Relaxed structures from a DFT study of N(CH3)2 adsorbed on Si-terminated NbSi2(10-12)

They can include metastable forms and reference structures, such as a clean host or a free molecule. Learned potentials proposed many of the starting structures, and made any amorphous part.

A slab (C2H6NNb27Si60), relaxed in rev-vdW-DF2 with the first 45 atoms held:
96
Lattice="14.3393 0 0 -4.658 10.7008 0 0 0 25" pbc="T T F"
Si 10.837 1.617 6
Si 6.56 2.243 6.037
Si -0.275 5.184 6
Si 9.787 5.81 6.037
Si 2.952 8.751 6
Si -1.325 9.377 6.037
Si 13.782 0.504 6.487
Si 2.67 4.071 6.487
Si 5.897 7.638 6.487
Nb 8.364 0.541 6.881
Si 4.105 1.081 6.863
Nb 11.592 4.108 6.881
Si 7.332 4.648 6.863
Nb 0.479 7.674 6.881
Si 10.559 8.215 6.863
Nb 0.284 2.986 7.313
Nb 3.511 6.553 7.313
Nb 6.738 10.12 7.313
Nb 1.702 0.082 7.744
Nb 4.929 3.648 7.744
Nb 8.156 7.215 7.744
Si 9.119 3.031 7.763
Si -1.993 6.598 7.763
Si 1.234 10.165 7.763
Si 12.238 1.901 8.138
Si 1.126 5.468 8.138
Si 4.353 9.035 8.138
Si 6.803 2.023 8.588
Si 2.526 2.649 8.626
Si 10.03 5.59 8.588
Si 5.753 6.216 8.626
Si -1.082 9.157 8.588
Si 8.981 9.783 8.626
Si 9.748 0.911 9.076
Si -1.364 4.478 9.076
Si 1.863 8.045 9.076
Nb 4.331 0.947 9.47
Si 0.071 1.487 9.451
Nb 7.558 4.514 9.47
Si 3.298 5.054 9.451
Nb 10.785 8.081 9.47
Si 6.525 8.621 9.451
Nb 10.589 3.393 9.901
Nb -0.523 6.96 9.901
Nb 2.704 10.526 9.901
Nb 12.005 0.493 10.306
Si 5.082 3.427 10.316
Nb 0.889 4.062 10.312
Si 8.315 6.989 10.316
Nb 4.122 7.63 10.313
Si -2.805 10.553 10.32
Si 8.213 2.305 10.72
Si 11.446 5.871 10.713
Si 0.338 9.425 10.709
Si 2.721 2.43 11.21
Si 12.836 3.064 11.178
Si 1.725 6.639 11.193
Si 4.947 10.188 11.152
Si 5.952 6.005 11.261
Si 9.183 9.563 11.252
Si 5.721 1.327 11.73
Si 8.933 4.894 11.702
Si -2.184 8.46 11.712
Nb 0.311 1.378 12.036
Nb 3.535 4.952 12.029
Nb 6.774 8.511 12.026
Si 10.447 1.897 12.194
Si -0.655 5.454 12.212
Si 2.566 9.043 12.209
Nb 3.334 0.222 12.416
Nb 6.575 3.776 12.393
Nb 9.805 7.335 12.405
Nb 0.069 7.987 12.85
Si 12.269 0.239 12.934
Nb 7.978 0.866 12.929
Nb 11.183 4.436 12.859
Si 4.386 7.382 12.947
Si 1.174 3.764 12.953
Si 4.111 2.673 13.181
Si 7.438 6.195 13.208
Si -3.681 9.768 13.209
Si 5.077 9.816 13.533
Si 12.82 2.611 13.578
Si 8.903 3.316 13.603
Si 1.641 6.105 13.583
Si -2.204 6.848 13.598
Si 0.915 10.342 13.589
N 6.708 0.327 14.853
H 5.884 2.283 15.061
H 2.78 9.05 15.214
C 6.283 1.475 15.686
C 2.551 9.969 15.769
H 7.155 1.862 16.236
H 3.465 10.324 16.27
H 5.507 1.162 16.407
H 1.785 9.737 16.529

A slab (C2H6NNb27Si60), relaxed in rev-vdW-DF2 with the first 45 atoms held:
96
Lattice="14.3393 0 0 -4.658 10.7008 0 0 0 25" pbc="T T F"
Si 10.837 1.617 6
Si 6.56 2.243 6.037
Si -0.275 5.184 6
Si 9.787 5.81 6.037
Si 2.952 8.751 6
Si -1.325 9.377 6.037
Si 13.782 0.504 6.487
Si 2.67 4.071 6.487
Si 5.897 7.638 6.487
Nb 8.364 0.541 6.881
Si 4.105 1.081 6.863
Nb 11.592 4.108 6.881
Si 7.332 4.648 6.863
Nb 0.479 7.674 6.881
Si 10.559 8.215 6.863
Nb 0.284 2.986 7.313
Nb 3.511 6.553 7.313
Nb 6.738 10.12 7.313
Nb 1.702 0.082 7.744
Nb 4.929 3.648 7.744
Nb 8.156 7.215 7.744
Si 9.119 3.031 7.763
Si -1.993 6.598 7.763
Si 1.234 10.165 7.763
Si 12.238 1.901 8.138
Si 1.126 5.468 8.138
Si 4.353 9.035 8.138
Si 6.803 2.023 8.588
Si 2.526 2.649 8.626
Si 10.03 5.59 8.588
Si 5.753 6.216 8.626
Si -1.082 9.157 8.588
Si 8.981 9.783 8.626
Si 9.748 0.911 9.076
Si -1.364 4.478 9.076
Si 1.863 8.045 9.076
Nb 4.331 0.947 9.47
Si 0.071 1.487 9.451
Nb 7.558 4.514 9.47
Si 3.298 5.054 9.451
Nb 10.785 8.081 9.47
Si 6.525 8.621 9.451
Nb 10.589 3.393 9.901
Nb -0.523 6.96 9.901
Nb 2.704 10.526 9.901
Nb 12.004 0.49 10.305
Si 5.08 3.424 10.321
Nb 0.893 4.06 10.306
Si 8.313 6.988 10.321
Nb 4.127 7.638 10.336
Si -2.806 10.553 10.318
Si 8.22 2.304 10.72
Si 11.448 5.869 10.711
Si 0.327 9.44 10.711
Si 2.724 2.426 11.246
Si 12.836 3.062 11.168
Si 5.973 5.985 11.226
Si 1.727 6.637 11.19
Si 4.969 10.259 11.182
Si 9.186 9.56 11.251
Si 5.712 1.327 11.704
Si 8.937 4.896 11.7
Si -2.18 8.458 11.713
Nb 0.31 1.38 12.033
Nb 3.528 4.93 12.042
Nb 6.769 8.514 12.037
Si 10.461 1.903 12.2
Si -0.653 5.469 12.209
Si 2.568 9.027 12.216
Nb 3.344 0.205 12.398
Nb 6.58 3.767 12.406
Nb 9.809 7.336 12.409
Si 12.298 0.234 12.921
Nb 7.951 0.885 12.919
Si 1.143 3.781 12.941
Nb 11.193 4.454 12.868
Nb 0.077 8.014 12.867
Si 4.416 7.232 12.961
Si 4.197 2.622 13.203
Si 7.421 6.2 13.211
Si -3.69 9.764 13.213
Si 4.816 9.497 13.463
Si 12.871 2.655 13.564
Si 8.911 3.32 13.596
Si 1.641 6.123 13.58
Si -2.201 6.861 13.606
Si 0.979 10.446 13.579
N 4.312 10.494 14.876
H 10.614 1.143 14.995
H 2.768 9.071 15.284
C 9.938 0.591 15.658
C 3.42 9.774 15.82
H 9.386 1.312 16.281
H 5.881 10.638 16.314
H 2.792 10.501 16.358
H 4.026 9.208 16.55

A slab (C2H6NNb27Si60), relaxed in rev-vdW-DF2 with the first 45 atoms held:
96
Lattice="14.3393 0 0 -4.658 10.7008 0 0 0 25" pbc="T T F"
Si 10.837 1.617 6
Si 6.56 2.243 6.037
Si -0.275 5.184 6
Si 9.787 5.81 6.037
Si 2.952 8.751 6
Si -1.325 9.377 6.037
Si 13.782 0.504 6.487
Si 2.67 4.071 6.487
Si 5.897 7.638 6.487
Nb 8.364 0.541 6.881
Si 4.105 1.081 6.863
Nb 11.592 4.108 6.881
Si 7.332 4.648 6.863
Nb 0.479 7.674 6.881
Si 10.559 8.215 6.863
Nb 0.284 2.986 7.313
Nb 3.511 6.553 7.313
Nb 6.738 10.12 7.313
Nb 1.702 0.082 7.744
Nb 4.929 3.648 7.744
Nb 8.156 7.215 7.744
Si 9.119 3.031 7.763
Si -1.993 6.598 7.763
Si 1.234 10.165 7.763
Si 12.238 1.901 8.138
Si 1.126 5.468 8.138
Si 4.353 9.035 8.138
Si 6.803 2.023 8.588
Si 2.526 2.649 8.626
Si 10.03 5.59 8.588
Si 5.753 6.216 8.626
Si -1.082 9.157 8.588
Si 8.981 9.783 8.626
Si 9.748 0.911 9.076
Si -1.364 4.478 9.076
Si 1.863 8.045 9.076
Nb 4.331 0.947 9.47
Si 0.071 1.487 9.451
Nb 7.558 4.514 9.47
Si 3.298 5.054 9.451
Nb 10.785 8.081 9.47
Si 6.525 8.621 9.451
Nb 10.589 3.393 9.901
Nb -0.523 6.96 9.901
Nb 2.704 10.526 9.901
Nb 12.012 0.504 10.336
Si 5.08 3.42 10.318
Nb 0.892 4.057 10.305
Si 8.307 6.991 10.321
Nb 4.12 7.627 10.306
Si -2.799 10.555 10.321
Si 8.212 2.306 10.711
Si 11.447 5.871 10.72
Si 0.336 9.436 10.711
Si 12.854 3.125 11.183
Si 5.951 5.994 11.246
Si 1.724 6.63 11.169
Si 9.2 9.551 11.226
Si 4.954 10.204 11.191
Si 2.732 2.426 11.25
Si 5.705 1.325 11.713
Si 8.939 4.894 11.704
Si -2.175 8.462 11.7
Nb 0.315 1.38 12.037
Nb 3.537 4.947 12.033
Nb 6.755 8.497 12.043
Si 10.452 1.893 12.216
Si -0.65 5.47 12.199
Si 2.573 9.036 12.208
Nb 3.355 0.202 12.409
Nb 6.571 3.772 12.398
Nb 9.807 7.334 12.406
Nb 7.962 0.88 12.867
Si 1.186 3.8 12.921
Nb 11.178 4.452 12.919
Si 4.37 7.347 12.941
Nb 0.081 8.021 12.868
Si 12.303 0.099 12.96
Si 4.195 2.63 13.213
Si 7.425 6.189 13.203
Si -3.69 9.767 13.21
Si 12.7 2.363 13.464
Si 8.864 3.313 13.579
Si 1.755 6.218 13.564
Si -2.201 6.887 13.596
Si 4.866 9.689 13.58
Si 1.027 10.428 13.606
N 12.198 3.362 14.876
H -0.495 4.712 14.993
H 10.649 1.947 15.287
C -1.175 4.164 15.656
C 11.305 2.648 15.821
H -0.579 3.515 16.321
H -1.73 4.891 16.27
H 10.679 3.379 16.357
H 11.907 2.081 16.552

A slab (C2H6NNb27Si60), relaxed in rev-vdW-DF2 with the first 45 atoms held:
96
Lattice="14.3393 0 0 -4.658 10.7008 0 0 0 25" pbc="T T F"
Si 10.837 1.617 6
Si 6.56 2.243 6.037
Si -0.275 5.184 6
Si 9.787 5.81 6.037
Si 2.952 8.751 6
Si -1.325 9.377 6.037
Si 13.782 0.504 6.487
Si 2.67 4.071 6.487
Si 5.897 7.638 6.487
Nb 8.364 0.541 6.881
Si 4.105 1.081 6.863
Nb 11.592 4.108 6.881
Si 7.332 4.648 6.863
Nb 0.479 7.674 6.881
Si 10.559 8.215 6.863
Nb 0.284 2.986 7.313
Nb 3.511 6.553 7.313
Nb 6.738 10.12 7.313
Nb 1.702 0.082 7.744
Nb 4.929 3.648 7.744
Nb 8.156 7.215 7.744
Si 9.119 3.031 7.763
Si -1.993 6.598 7.763
Si 1.234 10.165 7.763
Si 12.238 1.901 8.138
Si 1.126 5.468 8.138
Si 4.353 9.035 8.138
Si 6.803 2.023 8.588
Si 2.526 2.649 8.626
Si 10.03 5.59 8.588
Si 5.753 6.216 8.626
Si -1.082 9.157 8.588
Si 8.981 9.783 8.626
Si 9.748 0.911 9.076
Si -1.364 4.478 9.076
Si 1.863 8.045 9.076
Nb 4.331 0.947 9.47
Si 0.071 1.487 9.451
Nb 7.558 4.514 9.47
Si 3.298 5.054 9.451
Nb 10.785 8.081 9.47
Si 6.525 8.621 9.451
Nb 10.589 3.393 9.901
Nb -0.523 6.96 9.901
Nb 2.704 10.526 9.901
Nb 12.007 0.502 10.315
Si 5.087 3.426 10.323
Nb 0.893 4.06 10.314
Si 8.314 6.99 10.318
Nb 4.12 7.629 10.309
Si -2.793 10.575 10.322
Si 8.221 2.303 10.708
Si 11.456 5.844 10.736
Si 0.341 9.437 10.716
Si 12.834 3.091 11.19
Si 1.719 6.631 11.18
Si 4.95 10.206 11.184
Si 2.733 2.443 11.264
Si 5.952 5.998 11.252
Si 9.171 9.576 11.261
Si -2.151 8.503 11.643
Si 5.712 1.333 11.71
Si 8.975 4.89 11.72
Nb 0.316 1.386 12.027
Nb 3.544 4.958 12.036
Nb 6.761 8.517 12.037
Si 10.455 1.912 12.215
Si -0.682 5.502 12.198
Si 2.573 9.039 12.22
Nb 3.362 0.22 12.41
Nb 6.606 3.774 12.4
Nb 9.834 7.359 12.376
Nb 7.97 0.892 12.866
Si 1.138 3.827 12.944
Si 4.372 7.367 12.944
Nb 0.072 8.031 12.877
Si 12.273 0.185 12.951
Nb 11.224 4.469 12.981
Si 4.212 2.648 13.214
Si 7.449 6.209 13.186
Si -3.654 9.752 13.201
Si 12.795 2.506 13.554
Si 8.914 3.29 13.626
Si 1.767 6.229 13.578
Si 4.919 9.735 13.58
Si 1.036 10.439 13.606
Si -2.218 6.937 13.704
N 11.751 5.642 14.974
H -0.565 5.034 15.183
H 9.76 6.336 15.273
C -1.46 5.172 15.802
C 10.6 5.933 15.856
H -1.719 4.208 16.27
H 10.264 5.004 16.343
H -1.235 5.909 16.593
H 10.883 6.67 16.63
